Relaxed structures: Fd-3m ZrW2(111) on R-3 La4Ti3O12(0001)

1 cell of ZrW2(111) on 1 of La4Ti3O12(0001), with [01-1] along [1-210]; the film is strained by +3.2% and +3.2% in the plane and −2.1% along its normal. The learned potential PET-MAD placed the film on the substrate, for up to three pairs of terminations. DFT then relaxed up to 6 Å on each side of the interface, with the rest of the substrate held and the rest of the film rigid, and the same atoms of each slab alone.

The interface (12 La, 36 O, 9 Ti, 12 W and 6 Zr atoms), relaxed in r2SCAN+rVV10:
75
Lattice="5.5496 0 0 -2.7748 4.8061 0 0 0 50.4" pbc="T T F"
La 0 3.211 6.743
O 3.93 0.423 6.772
O 1.173 1.196 6.774
O 3.224 3.193 6.773
Ti 2.774 1.603 7.553
La 5.548 0.001 8.681
O -1.185 2.112 8.892
O 1.534 2.727 8.886
O -0.358 4.768 8.883
Ti 0 3.204 10.024
O 0.339 1.615 11.078
O -1.54 3.713 11.081
O 1.22 4.294 11.07
La 2.775 1.602 11.177
Ti 0 0 12.361
O 1.602 0.502 13.176
O 4.314 1.136 13.176
O 2.409 3.168 13.176
La 0 3.204 13.478
La 2.775 1.602 15.176
O 0.366 1.638 15.479
O -1.539 3.67 15.479
O 1.173 4.304 15.479
Ti 0 0 16.294
La 0 3.204 17.478
O 1.549 0.525 17.595
O 4.321 1.079 17.595
O 2.454 3.202 17.595
Ti 2.775 1.602 18.674
O 3.095 0.002 19.754
O 1.229 2.125 19.754
O 4.001 2.679 19.754
La 0 0 19.871
Ti 0 3.204 21.054
O -0.366 1.566 21.87
O 1.602 3.706 21.87
O -1.235 4.34 21.87
La 2.775 1.602 22.172
La 0 0 23.87
O 3.141 0.036 24.173
O 1.236 2.068 24.173
O 3.948 2.702 24.173
Ti 0 3.204 24.988
La 2.775 1.602 26.163
O -0.31 1.608 26.292
O 1.535 3.732 26.294
O -1.227 4.27 26.294
Ti 2.775 4.805 27.341
O 4.019 0.55 28.462
O 1.237 1.049 28.466
O 3.062 3.208 28.465
La 0 3.202 28.579
Ti 2.777 1.597 29.733
O -1.241 2.236 30.637
O 1.455 2.61 30.637
O -0.209 4.754 30.632
La 2.775 4.803 30.664
W 2.721 0.021 32.709
W 1.436 2.412 32.699
W 4.167 2.361 32.712
Zr 2.771 4.802 34.22
W 0.004 3.201 34.834
Zr 2.776 1.599 35.378
W 0.004 1.597 36.974
W -1.385 4.002 36.975
W 1.391 4.001 36.974
Zr 2.778 1.596 38.579
W -2.77 4.803 39.106
Zr 0.005 3.2 39.636
W 1.391 0.801 41.27
W 4.171 0.799 41.269
W 2.78 3.205 41.271
Zr 0.01 3.207 42.781
W 2.777 1.601 43.254
Zr 0.001 0.003 43.73

The strained slab of Fd-3m ZrW2(111) alone (12 W and 6 Zr atoms), relaxed in r2SCAN+rVV10:
18
Lattice="5.5496 0 0 -2.7748 4.8061 0 0 0 24" pbc="T T F"
W 2.775 0.05 6.545
W 4.112 2.365 6.545
W 1.447 2.361 6.555
Zr 2.776 4.797 7.952
W -0.004 3.198 8.556
Zr 2.776 1.593 9.11
W 0 1.592 10.707
W -1.394 4.001 10.705
W 1.389 3.998 10.707
Zr 2.771 1.595 12.325
W 2.772 4.801 12.852
Zr -0.002 3.199 13.382
W 1.384 0.799 15.015
W 4.164 0.798 15.015
W 2.773 3.204 15.017
Zr 0.004 3.205 16.527
W 2.77 1.6 17
Zr 5.544 0.002 17.476

The interface (12 La, 36 O, 9 Ti, 12 W and 6 Zr atoms), relaxed in r2SCAN+rVV10:
75
Lattice="5.5496 0 0 -2.7748 4.8061 0 0 0 51.2" pbc="T T F"
O 3.93 0.423 6.825
O 1.173 1.196 6.826
La 0 3.211 6.795
O 3.224 3.193 6.826
Ti 2.774 1.603 7.606
La 5.548 0.001 8.733
O -1.185 2.112 8.945
O 1.534 2.727 8.939
O -0.358 4.768 8.936
Ti 0 3.204 10.077
O 0.339 1.615 11.13
O -1.54 3.713 11.134
O 1.22 4.294 11.123
La 2.775 1.602 11.23
Ti 0 0 12.413
O 1.602 0.502 13.229
O 4.314 1.136 13.229
O 2.409 3.168 13.229
La 0 3.204 13.531
La 2.775 1.602 15.229
O 0.366 1.638 15.531
O -1.539 3.67 15.531
O 1.173 4.304 15.531
Ti 0 0 16.347
La 0 3.204 17.53
O 1.549 0.525 17.648
O 4.321 1.079 17.648
O 2.454 3.202 17.648
Ti 2.775 1.602 18.727
O 3.095 0.002 19.807
O 1.229 2.125 19.807
O 4.001 2.679 19.807
La 0 0 19.924
Ti 0 3.204 21.107
O -0.366 1.566 21.923
O 1.602 3.706 21.923
O -1.235 4.34 21.923
La 2.775 1.602 22.225
La 0 0 23.923
O 3.141 0.036 24.225
O 1.236 2.068 24.225
O 3.948 2.702 24.225
Ti 0 3.204 25.041
La 2.776 1.601 26.219
O -0.312 1.609 26.35
O 1.542 3.73 26.349
O -1.224 4.272 26.351
Ti 0 0 27.417
O 4.015 0.54 28.517
O 1.236 1.059 28.523
O 3.076 3.208 28.525
La 0.001 3.203 28.583
Ti 2.774 1.602 29.806
O -1.183 2.156 30.655
O 1.499 2.694 30.657
O -0.303 4.749 30.655
La 0 0 30.803
Zr -0.005 3.206 32.277
W 1.347 0.791 33.895
W 4.17 0.787 33.895
W 2.761 3.236 33.893
Zr -0.014 3.207 35.481
W 2.759 1.607 35.992
Zr 5.531 0.005 36.527
W 2.761 0.002 38.133
W 1.375 2.405 38.131
W 4.147 2.409 38.132
Zr 5.538 0.002 39.76
W -0.012 3.21 40.28
Zr 2.763 1.606 40.828
W -0.011 1.617 42.457
W -1.389 4.008 42.454
W 1.367 4.01 42.455
Zr 2.761 1.616 43.878
W 5.532 0.007 44.367

The strained slab of Fd-3m ZrW2(111) alone (12 W and 6 Zr atoms), relaxed in r2SCAN+rVV10:
18
Lattice="5.5496 0 0 -2.7748 4.8061 0 0 0 25.6" pbc="T T F"
Zr 0.02 3.19 6.854
W 1.349 0.781 8.231
W 4.202 0.774 8.213
W 2.77 3.242 8.231
Zr 0 3.201 9.838
W 2.768 1.602 10.321
Zr 5.541 0.002 10.884
W 1.384 2.401 12.48
W 4.156 2.405 12.481
W -0.004 4.804 12.482
Zr 2.773 4.804 14.109
W -0.002 3.206 14.629
Zr 2.772 1.602 15.177
W -0.002 1.613 16.806
W -1.38 4.004 16.804
W 1.377 4.006 16.804
Zr 2.77 1.612 18.227
W 5.542 0.004 18.716

The interface (12 La, 36 O, 9 Ti, 12 W and 6 Zr atoms), relaxed in r2SCAN+rVV10:
75
Lattice="5.5496 0 0 -2.7748 4.8061 0 0 0 50.4" pbc="T T F"
O 3.93 0.423 6.923
O 1.173 1.196 6.924
La 0 3.211 6.893
O 3.224 3.193 6.923
Ti 2.774 1.603 7.703
La 5.548 0.001 8.831
O -1.185 2.112 9.043
O 1.534 2.727 9.036
O -0.358 4.768 9.034
Ti 0 3.204 10.174
O 0.339 1.615 11.228
O -1.54 3.713 11.231
O 1.22 4.294 11.22
La 2.775 1.602 11.327
Ti 0 0 12.511
O 1.602 0.502 13.326
O 4.314 1.136 13.326
O 2.409 3.168 13.326
La 0 3.204 13.628
La 2.775 1.602 15.327
O 0.366 1.638 15.629
O -1.539 3.67 15.629
O 1.173 4.304 15.629
Ti 0 0 16.445
La 0 3.204 17.628
O 1.549 0.525 17.745
O 4.321 1.079 17.745
O 2.454 3.202 17.745
Ti 2.775 1.602 18.825
O 3.095 0.002 19.904
O 1.229 2.125 19.904
O 4.001 2.679 19.904
La 0 0 20.021
Ti 0 3.204 21.205
O -0.366 1.566 22.02
O 1.602 3.706 22.02
O -1.235 4.34 22.02
La 2.775 1.602 22.322
La 0 0 24.021
O 3.141 0.036 24.323
O 1.236 2.068 24.323
O 3.948 2.702 24.323
Ti 0 3.204 25.138
La 2.775 1.601 26.264
O -0.314 1.63 26.468
O 1.522 3.716 26.468
O -1.199 4.26 26.472
Ti -2.774 4.805 27.516
La 0.001 3.204 28.589
O 4.021 0.543 28.66
O 1.239 1.056 28.657
O 3.07 3.208 28.662
Ti 2.777 1.6 29.812
La 2.775 4.804 30.762
O 2.544 0.025 30.956
O 4.25 2.187 30.963
O 1.531 2.581 30.967
Zr 0.003 3.202 32.44
W 2.778 1.598 32.776
Zr 5.548 0 33.735
W 2.777 0.004 35.043
W 1.398 2.393 35.042
W 4.155 2.393 35.04
Zr -2.771 4.798 36.714
W 0.004 3.197 37.207
Zr 2.777 1.595 37.726
W 0.004 1.593 39.354
W -1.383 3.998 39.356
W 1.393 4.001 39.354
Zr 2.78 1.594 40.983
W -2.769 4.801 41.498
Zr 0.006 3.197 42.124
W 1.429 0.811 43.533
W 4.132 0.809 43.532
W 2.783 3.156 43.534

The strained slab of Fd-3m ZrW2(111) alone (12 W and 6 Zr atoms), relaxed in r2SCAN+rVV10:
18
Lattice="5.5496 0 0 -2.7748 4.8061 0 0 0 24" pbc="T T F"
Zr 0.008 3.19 6.544
W 2.772 1.595 7.037
Zr 2.776 4.795 7.514
W -1.383 2.395 9.018
W 1.384 2.394 9.02
W 0 4.79 9.019
Zr 2.778 4.793 10.635
W 0.004 3.192 11.151
Zr 2.776 1.59 11.669
W 0.002 1.589 13.298
W -1.384 3.994 13.3
W 1.392 3.996 13.298
Zr 2.779 1.59 14.926
W 2.779 4.796 15.442
Zr 0.004 3.193 16.068
W 1.428 0.806 17.477
W 4.13 0.804 17.476
W 2.782 3.151 17.477
